Relaxed point defects in GeMg11Se8S4 (R-3m)

Each is one defect in a periodic cell, named by the atoms that it adds and removes. Nearby atoms may have rearranged, and its site needn't be the most stable one. Unless it was free, the lattice is the bulk crystal's, which may come from another functional.

Mg in place of one S atom (Ge3Mg34S11Se24, charge -1, atomic moments summing to 0.3 μB), loosely relaxed in r2SCAN:
72
Lattice="-3.8057 -2.1972 -9.4621 7.6113 4.3944 -9.4621 0 -13.1832 0" pbc="T T T"
Mg 3.719 0.043 -17.583
Mg 3.814 -6.585 -17.404
Se 3.806 -8.836 -15.886
Se 3.801 -2.183 -15.854
Se 1.902 1.098 -15.889
Se 1.888 -5.483 -15.839
Mg 1.886 -9.904 -14.257
Mg 3.784 -0.006 -14.258
Ge 3.875 -6.669 -14.178
Mg 0.018 -6.622 -14.212
Mg 1.948 -3.31 -14.211
Mg 5.691 -3.265 -14.212
Se -0.014 -10.936 -12.561
Se 1.878 -7.727 -12.556
Se 0.062 -4.422 -12.602
Se 1.94 -1.136 -12.561
Se 5.664 -1.102 -12.556
Se 3.763 2.173 -12.625
Se 5.759 -7.724 -12.456
Se 3.83 -4.364 -12.549
Mg 1.832 -9.893 -10.937
Mg -1.872 -9.818 -10.922
Mg 0.027 -6.624 -10.922
Mg 3.817 -6.604 -10.937
Mg -1.544 -3.43 -10.876
Mg 1.978 -3.304 -10.921
Mg 5.694 -3.257 -10.923
Mg 3.766 -0.059 -10.937
Mg 0.018 0.01 -10.94
Mg 5.364 3.095 -10.831
S -1.815 -11.935 -9.45
S -0.007 -8.772 -9.451
S 3.618 -8.804 -9.451
S -1.836 -5.583 -9.456
S 1.907 -5.495 -9.467
S 5.664 -5.39 -9.455
S 0.172 -2.196 -9.45
S 3.816 -2.212 -9.45
S 5.601 0.942 -9.451
S 1.898 1.096 -9.457
Mg -1.916 -14.288 -8.133
Mg 5.703 -7.786 -8.12
Mg 0.017 -10.958 -7.971
Mg -1.893 -7.697 -8.002
Mg 1.855 -7.683 -7.994
Mg 3.804 -4.384 -8.002
Mg 1.936 -1.098 -7.971
Mg 5.691 -1.145 -7.994
Mg 0.009 -4.391 -7.942
Mg 3.768 2.175 -7.923
Se -1.864 -9.856 -6.361
Se 1.846 -9.871 -6.351
Se 0.001 -6.61 -6.378
Se 3.816 -6.602 -6.392
Se -1.944 -3.271 -6.426
Se 1.949 -3.278 -6.361
Se 3.791 -0.058 -6.351
Se -0.002 -0.001 -6.343
Mg 0.005 -11.007 -4.688
Mg 1.914 -7.644 -4.749
Ge -0.032 -4.295 -4.716
Mg -1.896 -1.095 -4.74
Mg 1.888 -1.083 -4.688
Ge 3.761 2.171 -4.704
Se 0.008 -8.721 -3.14
Se 1.941 -5.487 -3.087
Se -0.004 -2.138 -2.995
Se 1.902 1.098 -3.011
Mg -0.006 -4.379 -1.475
Mg 0.064 -10.608 -1.413
Mg -0.014 -0.007 -0.616
S 0.001 -6.587 -0.005

Mg in place of one S atom (Ge3Mg34S11Se24, charge -3, atomic moments summing to 0.4 μB), relaxed in r2SCAN:
72
Lattice="-3.8057 -2.1972 -9.4621 7.6113 4.3944 -9.4621 0 -13.1832 0" pbc="T T T"
S 3.804 -4.405 -18.906
Mg 3.8 0.387 -17.925
Mg 3.78 -6.545 -17.34
Se 1.972 1.138 -15.999
Se 3.81 -8.824 -15.89
Se 1.82 -5.457 -15.84
Se 3.803 -2.229 -15.799
Mg 1.862 -9.906 -14.34
Mg 3.77 -0.027 -14.34
Ge 3.901 -6.741 -14.184
Mg 1.976 -3.329 -14.183
Mg 5.66 -3.283 -14.18
Se 3.74 2.159 -12.657
Se 0.056 -4.425 -12.569
Se -0.007 -10.952 -12.545
Se 1.874 -7.723 -12.546
Se 5.71 -7.715 -12.535
Se 3.814 -4.359 -12.485
Se 1.929 -1.121 -12.545
Se 5.666 -1.107 -12.546
Mg 1.834 -9.887 -10.943
Mg -1.849 -9.831 -10.894
Mg 0.036 -6.675 -10.894
Mg 3.805 -6.588 -10.933
Mg 1.979 -3.277 -10.894
Mg 5.654 -3.223 -10.894
Mg 3.771 -0.06 -10.942
Mg 0.001 0 -10.915
Mg 5.326 3.075 -10.795
Mg -1.505 -3.527 -10.698
S 3.603 -8.782 -9.455
S 5.614 0.919 -9.455
S -1.791 -11.908 -9.395
S 0.017 -8.815 -9.423
S -1.799 -5.69 -9.418
S 1.893 -5.49 -9.444
S 5.59 -5.304 -9.417
S 0.209 -2.189 -9.395
S 3.792 -2.169 -9.423
S 1.914 1.105 -9.449
Mg 6.04 -7.889 -8.462
Mg -2.215 -1.28 -8.418
Mg -1.895 -7.739 -7.956
Mg 1.876 -7.689 -7.959
Mg 3.767 -4.363 -7.956
Mg 5.697 -1.122 -7.959
Mg 0.037 -10.983 -7.918
Mg 0.028 -4.44 -7.878
Mg 1.924 -1.068 -7.918
Mg 3.803 2.195 -7.898
Se -0.01 -6.681 -6.379
Se -1.931 -3.275 -6.428
Se -1.856 -9.872 -6.329
Se 1.872 -9.86 -6.331
Se 3.778 -6.578 -6.337
Se 1.94 -3.263 -6.329
Se 0.036 0.021 -6.268
Se 3.814 -0.041 -6.331
Mg -1.897 -1.095 -4.8
Mg 1.911 -7.61 -4.721
Mg 3.792 -4.443 -4.719
Ge -0.082 -4.238 -4.722
Ge 3.785 2.186 -4.706
Mg 0.043 -11.01 -4.635
Mg 1.904 -1.049 -4.635
Se 0.002 -8.726 -3.107
Se -0.021 -2.184 -3.074
Se 1.938 -5.503 -3.023
Se 1.894 1.094 -2.971
Mg 0.003 -4.397 -1.471
Mg -0.002 -10.526 -1.235
Mg 0.012 0.007 -1.134

Mg in place of one Se atom (Ge3Mg34S12Se23, charge +2), loosely relaxed in r2SCAN:
72
Lattice="-3.8057 -2.1972 -9.4621 7.6113 4.3944 -9.4621 0 -13.1832 0" pbc="T T T"
S 3.808 -4.422 -18.916
Mg 3.771 -0.09 -17.479
Mg 3.818 -6.555 -17.31
Se 3.809 -8.871 -15.879
Se 1.91 -5.508 -15.813
Se 3.797 -2.234 -15.804
Se 1.937 1.095 -15.847
Mg 5.501 2.97 -14.402
Ge 0.065 0.004 -14.27
Mg 1.878 -9.859 -14.196
Mg 0.069 -6.575 -14.197
Mg 1.929 -3.38 -14.187
Mg 5.676 -3.284 -14.178
Mg 3.786 -0.087 -14.199
Ge 4.236 -6.829 -13.951
Se -0.026 -4.378 -12.56
Se 3.779 2.162 -12.575
Se -0.002 -10.942 -12.535
Se 1.963 -7.706 -12.535
Se 3.859 -4.445 -12.532
Se 1.912 -1.156 -12.548
Se 5.674 -1.115 -12.535
Mg 0.034 -13.147 -10.946
Mg 1.867 -9.856 -10.932
Mg -1.875 -9.821 -10.918
Mg 0.017 -6.574 -10.947
Mg 3.767 -6.557 -10.87
Mg -1.904 -3.301 -10.906
Mg 1.912 -3.315 -10.931
Mg 5.679 -3.281 -10.918
Mg 3.767 -0.075 -10.926
Mg 5.523 3.03 -10.76
S 7.493 -8.737 -9.624
S 3.813 -8.787 -9.5
S 0.005 -8.733 -9.461
S -1.94 -5.49 -9.502
S 1.887 -5.473 -9.456
S 5.711 -5.489 -9.465
S -0.034 -2.155 -9.473
S 3.782 -2.217 -9.454
S 1.901 -12.085 -9.446
S -1.831 -12.032 -9.391
S 5.687 1.001 -9.415
Mg -1.888 -14.265 -8.026
Mg 0.038 -10.941 -8.008
Mg -1.929 -7.659 -8.006
Mg 5.682 -7.687 -8.021
Mg 1.916 -7.623 -8.014
Mg 0.019 -4.396 -8.034
Mg 3.837 -4.356 -7.959
Mg 1.878 -1.088 -7.989
Mg 3.808 2.128 -7.979
Mg 5.694 -1.195 -7.947
Se 1.975 -9.801 -6.471
Se -1.955 -3.374 -6.526
Se -1.827 -9.835 -6.376
Se 0.005 -6.614 -6.352
Se 3.823 -6.571 -6.362
Se 1.916 -3.272 -6.395
Se 3.791 -0.048 -6.36
Se -0.052 -13.137 -6.19
Mg 0.187 -10.64 -4.918
Ge 0.028 -4.463 -4.824
Mg 1.926 -1.122 -4.757
Mg 1.966 -7.624 -4.726
Mg -0.77 -12.731 -3.186
Se 1.75 -12.029 -3.065
Se 0.017 -8.757 -3.101
Se 1.939 -5.461 -3.102
Se -0.13 -2.078 -3.091
Mg -0.01 -4.464 -1.484
Mg 0.125 -10.681 -1.265

Mg in place of one Se atom (Ge3Mg34S12Se23, charge +4), relaxed in r2SCAN:
72
Lattice="-3.8057 -2.1972 -9.4621 7.6113 4.3944 -9.4621 0 -13.1832 0" pbc="T T T"
S 3.784 -4.38 -18.888
Mg 3.774 -0.395 -17.562
Mg 3.803 -6.521 -17.406
Mg 3.813 2.202 -16.351
Se 1.879 -5.515 -15.766
Se 3.785 -2.312 -15.822
Se 1.826 -12.126 -15.719
Se 3.812 -8.71 -15.667
Mg 1.623 -9.718 -14.237
Mg 1.855 -3.326 -14.152
Mg 3.813 -0.325 -14.238
Mg -0.001 -6.547 -14.139
Ge 3.811 -6.459 -14.062
Se 0.053 -10.942 -12.506
Se 1.895 -7.766 -12.48
Se 0.008 -4.396 -12.515
Se 3.807 -4.326 -12.498
Se 1.966 -1.072 -12.507
Se 5.639 -1.067 -12.48
Se 5.731 -7.755 -12.446
Mg -1.929 -9.876 -10.888
Mg 0.021 -6.577 -10.884
Mg 3.78 -6.57 -10.921
Mg -1.844 -3.329 -10.869
Mg 1.898 -3.322 -10.889
Mg 5.73 -3.282 -10.885
Mg 0.035 0.021 -10.921
Mg 1.698 -9.793 -10.748
Mg 5.887 -9.782 -10.713
Mg 3.783 -0.224 -10.75
S 1.943 -12.06 -9.507
S 3.78 -8.856 -9.494
S 5.634 1.112 -9.497
S -1.882 -12.029 -9.431
S -0.063 -8.755 -9.376
S -1.885 -5.505 -9.428
S 1.904 -5.516 -9.425
S 5.705 -5.471 -9.43
S 3.802 -2.268 -9.377
S 0.057 -2.204 -9.429
S -3.734 -2.161 -9.294
Mg -1.558 -14.078 -8.089
Mg 5.351 -7.515 -8.091
Mg 3.731 -11.027 -7.963
Mg 0 -10.921 -7.937
Mg -1.905 -7.72 -7.937
Mg 1.811 -7.678 -7.939
Mg 0.058 -4.428 -7.942
Mg 3.776 -4.378 -7.937
Mg 5.671 -1.182 -7.94
Mg 1.957 -1.128 -7.937
Se 3.694 -6.547 -6.356
Se 0.116 -13.114 -6.35
Se -1.887 -9.883 -6.307
Se 1.883 -9.862 -6.339
Se -0.033 -6.599 -6.303
Se 1.912 -3.281 -6.307
Se 3.815 -0.026 -6.34
Se -1.831 -3.324 -6.198
Mg 0.005 -10.933 -4.671
Mg -1.867 -7.71 -4.678
Mg 1.85 -7.713 -4.688
Mg 1.95 -1.118 -4.67
Mg -1.603 -0.926 -4.749
Ge 3.693 -11.048 -4.603
Ge 0.117 -4.451 -4.598
Se 0 -8.779 -3.054
Se 1.858 -12.109 -2.993
Se 1.963 -5.524 -3.033
Se -0.044 -2.143 -2.982
Mg 0.006 -4.427 -1.46
Mg -0.001 -10.916 -1.409

Mg in place of one Se atom (Ge3Mg34S12Se23, charge -2), relaxed in r2SCAN:
72
Lattice="-3.8057 -2.1972 -9.4621 7.6113 4.3944 -9.4621 0 -13.1832 0" pbc="T T T"
Mg 3.803 -0.013 -17.514
Mg 3.712 -6.566 -17.172
Se 3.74 -8.85 -15.958
Se 1.913 -12.056 -15.919
Se 3.779 -2.17 -15.874
Se 1.816 -5.417 -15.842
Mg 1.9 -9.779 -14.26
Mg 3.784 -0.005 -14.252
Mg 5.561 -9.664 -14.215
Mg 0.074 -6.619 -14.211
Mg 1.956 -3.333 -14.213
Mg 5.605 -3.349 -14.236
Se 3.673 -11.028 -12.662
Se -0.054 -10.954 -12.584
Se 1.816 -7.727 -12.569
Ge 5.549 -7.594 -12.553
Se 0.061 -4.431 -12.605
Se 3.785 -4.263 -12.555
Se 1.906 -1.088 -12.593
Se 5.656 -1.059 -12.588
Mg 3.7 -6.499 -11.22
Mg -0.018 -13.141 -10.952
Mg 1.785 -9.836 -10.99
Mg 5.219 -9.824 -10.997
Mg 0.031 -6.666 -10.979
Mg 1.957 -3.268 -10.974
Mg 5.617 -3.209 -10.963
Mg 3.759 0.026 -10.978
Mg -1.948 -9.868 -10.946
Mg -1.615 -3.48 -10.85
S -1.96 -12.081 -9.541
S 1.851 -12.054 -9.502
S -0.04 -8.796 -9.481
S -1.869 -5.558 -9.46
S 1.889 -5.484 -9.49
S -3.657 -2.318 -9.464
S 0.054 -2.209 -9.472
S 3.756 -2.108 -9.481
S 7.555 -2.149 -9.499
S 5.655 1.149 -9.537
S 3.675 -8.797 -9.382
S 5.638 -5.348 -9.379
Mg 5.708 -7.666 -8.085
Mg -1.951 -14.259 -8.022
Mg -0.092 -10.962 -7.994
Mg 3.736 -10.96 -7.996
Mg -1.927 -7.746 -8.02
Mg 1.863 -7.678 -8.003
Mg 0.011 -4.405 -7.988
Mg 3.795 -4.32 -7.984
Mg 1.878 -1.055 -8.022
Mg 5.665 -1.112 -8.011
Se -1.927 -9.83 -6.453
Se 1.801 -9.871 -6.357
Se -0.028 -6.629 -6.418
Se 3.779 -6.582 -6.387
Se -1.931 -3.269 -6.379
Se 1.92 -3.284 -6.416
Se 0.001 -0.009 -6.429
Se 3.804 -0.001 -6.427
Ge 3.838 -10.939 -4.824
Mg 1.909 -7.658 -4.761
Ge -0.019 -4.438 -4.816
Mg 1.994 -1.147 -4.801
Mg -0.253 -10.963 -4.734
Se -0.03 -8.641 -3.186
Se 1.917 -5.509 -3.099
Se 0.14 -2.308 -3.142
Se 2.083 1.024 -3.144
Mg -0.053 -13.14 -2.48
Mg -0.305 -10.565 -1.512
Mg -0.026 -4.423 -1.499

Mg in place of one Se atom (Ge3Mg34S12Se23, charge -4), relaxed in r2SCAN:
72
Lattice="-3.8057 -2.1972 -9.4621 7.6113 4.3944 -9.4621 0 -13.1832 0" pbc="T T T"
Mg 3.807 -6.577 -17.451
Mg 3.81 -0.041 -17.422
Se 1.829 -12.119 -16.017
Se 3.776 -8.739 -15.99
Se 1.874 -5.438 -15.873
Se 3.857 -2.2 -15.728
Mg 1.882 -3.273 -14.183
Mg 2.03 -9.979 -14.122
Ge 3.804 -6.564 -14.134
Mg 3.797 0.182 -14.118
Mg 5.56 3.202 -14.107
Se -0.143 -10.979 -12.557
Se 1.844 -7.515 -12.577
Se 5.757 -7.54 -12.56
Se -0.001 -4.38 -12.584
Se 1.836 -1.205 -12.563
Se 5.828 -1.218 -12.581
Se 3.809 -4.316 -12.531
Mg 3.779 -10.981 -12.378
Mg 0.03 -13.159 -10.987
Mg 1.849 -9.835 -10.973
Mg 3.834 -0.039 -10.969
Mg 5.753 3.3 -10.99
Mg -1.908 -9.908 -10.936
Mg 3.805 -6.581 -10.943
Mg 0.011 -6.549 -10.937
Mg -1.882 -3.294 -10.936
Mg 1.88 -3.271 -10.939
Mg 5.739 -3.293 -10.939
S -1.923 -12.101 -9.483
S -3.758 -8.816 -9.455
S -0.006 -8.763 -9.488
S -1.864 -5.533 -9.465
S 1.899 -5.424 -9.456
S 5.682 -5.429 -9.466
S -0.026 -2.19 -9.484
S 3.822 -2.196 -9.495
S 1.752 -12.159 -9.303
S 3.763 -8.566 -9.345
S 5.88 0.969 -9.347
Mg 3.813 -10.963 -8.224
Mg -1.922 -14.283 -7.976
Mg -0.026 -11.036 -7.96
Mg -1.891 -7.682 -7.997
Mg 5.661 -7.654 -7.962
Mg 1.928 -7.645 -7.955
Mg 0.017 -4.391 -7.989
Mg 3.812 -4.371 -7.996
Mg 1.837 -1.078 -7.96
Mg 5.757 -1.087 -7.956
Se -1.876 -3.334 -6.534
Se -1.861 -9.852 -6.434
Se 1.855 -9.886 -6.391
Se 0.023 -6.636 -6.41
Se 1.948 -3.262 -6.436
Se 3.78 -0.025 -6.394
Se 3.821 -6.535 -6.265
Se -0.071 -13.217 -6.24
Ge 3.81 2.2 -4.799
Mg -0.005 -10.967 -4.722
Mg -1.872 -7.705 -4.73
Mg 1.901 -7.711 -4.723
Ge 0.022 -4.41 -4.669
Mg 3.804 -4.343 -4.734
Mg 1.914 -1.099 -4.723
Se 1.865 -12.097 -3.092
Se 0.001 -8.786 -3.121
Se 1.968 -5.517 -3.072
Se 0.157 -2.224 -3.093
Mg -0.003 -10.961 -1.474
Mg 0.013 -4.395 -1.476
S 0.002 -13.178 -0.05

Mg in place of one Se atom (Ge3Mg34S12Se23, charge +3, atomic moments summing to 0.3 μB), loosely relaxed in r2SCAN:
72
Lattice="-3.8057 -2.1972 -9.4621 7.6113 4.3944 -9.4621 0 -13.1832 0" pbc="T T T"
S 3.804 -4.423 -18.912
Mg 3.778 -0.105 -17.469
Mg 3.836 -6.571 -17.424
Se 3.777 -8.858 -15.914
Se 1.949 1.1 -15.874
Se 3.783 -2.23 -15.792
Se 1.985 -5.55 -15.698
Mg 5.469 2.975 -14.404
Ge 0.082 0.03 -14.261
Mg 1.862 -9.864 -14.209
Ge 3.906 -6.652 -14.19
Mg 0.003 -6.595 -14.166
Mg 5.672 -3.275 -14.182
Mg 3.787 -0.067 -14.195
Mg 1.91 -3.312 -14.144
Se 3.785 -10.979 -12.579
Se 0 -10.941 -12.54
Se 1.907 -7.7 -12.54
Se -0.023 -4.378 -12.545
Se 3.826 -4.41 -12.527
Se 1.926 -1.125 -12.519
Se 5.667 -1.118 -12.537
Mg 0.061 -13.139 -10.921
Mg 1.868 -9.859 -10.928
Mg -1.871 -9.837 -10.92
Mg -0.013 -6.573 -10.937
Mg 3.673 -6.514 -10.877
Mg -1.853 -3.324 -10.873
Mg 1.904 -3.299 -10.909
Mg 5.685 -3.28 -10.919
Mg 3.791 -0.064 -10.91
Mg 5.541 3.048 -10.767
S 7.504 -8.721 -9.69
S 3.816 -8.759 -9.537
S 0.003 -8.738 -9.476
S -1.942 -5.505 -9.486
S 5.695 -5.493 -9.489
S -1.822 -12.046 -9.387
S 1.867 -5.468 -9.44
S 3.827 -2.239 -9.423
S -0.008 -2.137 -9.43
S 5.689 1.014 -9.413
S 1.903 1.087 -9.416
Mg -1.9 -14.27 -8.03
Mg 0.037 -10.91 -8.023
Mg -1.921 -7.66 -8.001
Mg 5.67 -7.688 -8.047
Mg 1.913 -7.636 -8.017
Mg 0.007 -4.4 -8.015
Mg 3.822 -4.409 -7.969
Mg 1.943 -1.121 -8.005
Mg 3.815 2.14 -7.98
Mg 5.731 -1.169 -7.944
Se 1.969 -9.811 -6.473
Se -1.963 -3.355 -6.53
Se -1.855 -9.823 -6.4
Se 0.009 -6.624 -6.355
Se 3.81 -6.566 -6.362
Se 1.934 -3.285 -6.395
Se 3.81 -0.059 -6.367
Se -0.1 -13.111 -6.034
Mg 0.172 -10.614 -4.923
Ge 0.009 -4.489 -4.81
Mg 1.984 -1.159 -4.762
Mg 1.955 -7.637 -4.73
Mg -0.469 -12.9 -3.226
Se 1.854 -12.023 -3.053
Se -0.012 -8.786 -3.095
Se 1.912 -5.486 -3.096
Se -0.087 -2.162 -3.065
Mg -0.016 -4.469 -1.469
Mg 0.131 -10.71 -1.275

Mg in place of one Se atom (Ge3Mg34S12Se23, charge +1, atomic moments summing to 0.3 μB), loosely relaxed in r2SCAN:
72
Lattice="-3.8057 -2.1972 -9.4621 7.6113 4.3944 -9.4621 0 -13.1832 0" pbc="T T T"
S 3.784 2.179 -18.874
Mg 3.799 -0.061 -17.462
Mg 3.79 -6.544 -17.329
Se 3.829 -8.868 -15.883
Se 1.888 -5.485 -15.842
Se 3.797 -2.228 -15.807
Se 1.94 1.092 -15.801
Mg 5.574 3.03 -14.425
Mg 1.89 -9.848 -14.167
Mg 0.09 -6.573 -14.186
Mg 1.937 -3.392 -14.185
Mg 5.668 -3.298 -14.171
Mg 3.799 -0.065 -14.184
Ge 4.353 -6.895 -14.082
Se 3.813 -10.979 -12.574
Se -0.031 -4.382 -12.571
Se -0.005 -10.95 -12.527
Se 1.967 -7.715 -12.511
Se 3.864 -4.427 -12.512
Se 1.917 -1.147 -12.55
Se 5.68 -1.105 -12.532
Mg 0.004 -13.161 -10.969
Mg -1.894 -9.845 -10.92
Mg 1.873 -9.848 -10.928
Mg 0.043 -6.59 -10.948
Mg 3.87 -6.613 -10.934
Mg -1.929 -3.293 -10.912
Mg 1.929 -3.331 -10.944
Mg 5.667 -3.282 -10.921
Mg 3.78 -0.041 -10.934
Mg 5.57 3.115 -10.702
S -1.928 -5.503 -9.508
S 1.906 -5.487 -9.455
S -0.018 -2.18 -9.513
S 3.773 -2.193 -9.461
S 7.605 -2.213 -9.471
S 1.915 1.106 -9.486
S -1.857 -12.047 -9.425
S 3.805 -8.798 -9.436
S -0.003 -8.743 -9.447
S 5.705 -5.473 -9.412
S 5.697 1.029 -9.41
Mg 0.044 -10.972 -8.05
Mg 5.672 -7.692 -7.987
Mg -1.937 -7.647 -8.022
Mg 1.919 -7.628 -8.004
Mg 0.03 -4.398 -8.048
Mg 3.829 -4.349 -7.959
Mg 5.684 -1.182 -7.959
Mg -1.861 -1.116 -8.042
Mg 1.884 -1.088 -8.011
Mg 3.799 2.138 -7.971
Se 1.948 -9.816 -6.456
Se -1.922 -3.382 -6.471
Se -1.824 -9.843 -6.422
Se 1.914 -3.279 -6.394
Se 0.014 0.005 -6.369
Se 3.798 -0.036 -6.36
Se 0.007 -6.615 -6.345
Se 3.82 -6.567 -6.333
Mg 0.152 -10.733 -4.953
Ge 0.02 -4.442 -4.818
Mg 1.896 -1.099 -4.763
Ge 3.848 2.202 -4.791
Mg 1.947 -7.649 -4.713
Mg -1.057 -12.567 -3.127
Se 1.659 -12.063 -3.072
Se -0.012 -8.793 -3.11
Se 1.944 -5.477 -3.083
Se -0.145 -1.994 -3.093
Mg -0.012 -4.434 -1.5
Mg 0.061 -10.763 -1.224

Mg in place of one Se atom (Ge3Mg34S12Se23, charge -1, atomic moments summing to 0.5 μB), relaxed in r2SCAN:
72
Lattice="-3.8057 -2.1972 -9.4621 7.6113 4.3944 -9.4621 0 -13.1832 0" pbc="T T T"
Mg 3.78 -0.007 -17.536
Mg 3.727 -6.558 -17.168
Se 3.75 -8.854 -15.956
Se 1.926 -12.043 -15.933
Se 3.785 -2.177 -15.865
Se 1.821 -5.427 -15.838
Mg 5.536 -9.76 -14.252
Mg 3.788 -0.014 -14.254
Mg 1.897 -9.774 -14.243
Mg 0.086 -6.616 -14.208
Mg 1.97 -3.347 -14.208
Mg 5.605 -3.342 -14.214
Se 3.698 -11.036 -12.647
Se -0.038 -10.949 -12.579
Se 1.841 -7.708 -12.559
Ge 5.489 -7.564 -12.565
Se 0.041 -4.422 -12.601
Se 1.904 -1.098 -12.593
Se 5.658 -1.071 -12.578
Se 3.792 -4.317 -12.542
Mg 3.679 -6.504 -11.081
Mg 1.799 -9.823 -10.988
Mg 0.024 -6.656 -10.977
Mg 1.954 -3.274 -10.976
Mg 5.604 -3.225 -10.955
Mg 3.745 -0.002 -10.976
Mg 0.008 -13.125 -10.942
Mg 5.326 -9.965 -10.938
Mg -1.932 -9.852 -10.943
Mg -1.658 -3.457 -10.875
S -1.946 -12.074 -9.52
S 1.855 -12.048 -9.487
S -0.048 -8.783 -9.466
S -1.904 -5.529 -9.469
S 1.866 -5.473 -9.476
S 0.002 -2.191 -9.472
S 7.563 -2.174 -9.479
S 3.741 -2.121 -9.47
S 5.654 1.109 -9.513
S 3.704 -8.798 -9.427
S 5.634 -5.368 -9.395
Mg 5.674 -7.644 -8.071
Mg -1.957 -14.242 -8.044
Mg -0.083 -10.957 -7.978
Mg 3.741 -10.967 -7.997
Mg -1.938 -7.748 -7.995
Mg 1.871 -7.674 -8.009
Mg -0.01 -4.397 -7.993
Mg 3.798 -4.315 -7.975
Mg 1.859 -1.051 -8.014
Mg 5.665 -1.132 -7.994
Se -1.912 -9.853 -6.399
Se 1.832 -9.854 -6.376
Se -0.028 -6.63 -6.408
Se 3.778 -6.579 -6.386
Se -1.965 -3.265 -6.446
Se 1.909 -3.283 -6.413
Se -0.001 -0.001 -6.37
Se 3.806 -0.002 -6.422
Ge 3.874 -10.933 -4.843
Mg 1.923 -7.653 -4.757
Ge -0.017 -4.463 -4.832
Mg 2.016 -1.153 -4.821
Mg -0.123 -10.883 -4.745
Se -0.009 -8.647 -3.168
Se 1.907 -5.486 -3.119
Se 0.074 -2.305 -3.12
Se 2.092 1.069 -3.148
Mg -0.053 -13.108 -2.708
Mg -0.227 -10.569 -1.465
Mg -0.026 -4.455 -1.482
S -0.026 -0.033 -0.176

Mg in place of one Se atom (Ge3Mg34S12Se23, charge -3, atomic moments summing to 0.3 μB), relaxed in r2SCAN:
72
Lattice="-3.8057 -2.1972 -9.4621 7.6113 4.3944 -9.4621 0 -13.1832 0" pbc="T T T"
Mg 3.812 -0.045 -17.474
Mg 3.803 -6.586 -17.445
Se 1.828 -12.115 -16.058
Se 3.778 -8.766 -15.973
Se 1.879 -5.439 -15.861
Se 3.842 -2.195 -15.748
Mg 1.98 -10.035 -14.212
Mg 0.029 -6.577 -14.181
Ge 3.817 -6.607 -14.155
Mg 1.9 -3.268 -14.174
Mg 3.735 0.185 -14.236
Mg 5.65 3.239 -14.139
Se 0.036 -4.396 -12.575
Se -0.116 -10.965 -12.542
Mg 3.819 -10.954 -12.455
Se 1.875 -7.63 -12.543
Se 5.775 -7.534 -12.547
Se 3.808 -4.338 -12.544
Se 1.885 -1.162 -12.545
Se 5.732 -1.124 -12.541
Mg 0.023 -13.167 -10.983
Mg 5.783 3.322 -11.015
Mg -1.91 -9.888 -10.934
Mg 1.857 -9.925 -10.918
Mg 0.023 -6.581 -10.935
Mg 3.8 -6.59 -10.942
Mg -1.854 -3.296 -10.932
Mg 1.897 -3.268 -10.937
Mg 5.718 -3.266 -10.939
Mg 3.761 0.009 -10.896
S -1.914 -12.092 -9.481
S 0.001 -8.786 -9.472
S -1.869 -5.539 -9.473
S 1.896 -5.433 -9.453
S 5.677 -5.425 -9.468
S -0.016 -2.189 -9.475
S 3.807 -2.187 -9.472
S -3.771 -8.815 -9.446
S 3.751 -8.617 -9.371
S 5.826 0.976 -9.378
S 1.758 -12.163 -9.283
Mg 3.8 -10.975 -8.177
Mg -1.919 -14.275 -7.986
Mg -1.891 -7.68 -7.991
Mg 1.927 -7.652 -7.963
Mg 5.665 -7.65 -8.01
Mg 0.011 -4.399 -7.991
Mg 3.812 -4.379 -7.985
Mg 5.746 -1.083 -7.96
Mg -0.041 -11.027 -7.943
Mg 1.843 -1.1 -7.943
Se -1.887 -3.319 -6.533
Se 1.859 -9.877 -6.371
Se -1.877 -9.844 -6.412
Se 0.021 -6.633 -6.396
Se 1.943 -3.276 -6.409
Se 3.786 -0.03 -6.37
Se 3.819 -6.558 -6.283
Se -0.047 -0.028 -6.254
Ge 3.809 -10.979 -4.789
Mg -0.004 -10.95 -4.715
Mg -1.889 -7.659 -4.712
Mg 1.899 -7.691 -4.714
Ge -0.003 -4.375 -4.692
Mg 1.941 -1.1 -4.71
Se 1.875 -12.086 -3.084
Se -0.005 -8.757 -3.113
Se 1.949 -5.501 -3.088
Se 0.184 -2.209 -3.084
Mg 0.003 -10.941 -1.467
Mg 0.001 -4.399 -1.482
S 0.003 0.002 -0.054
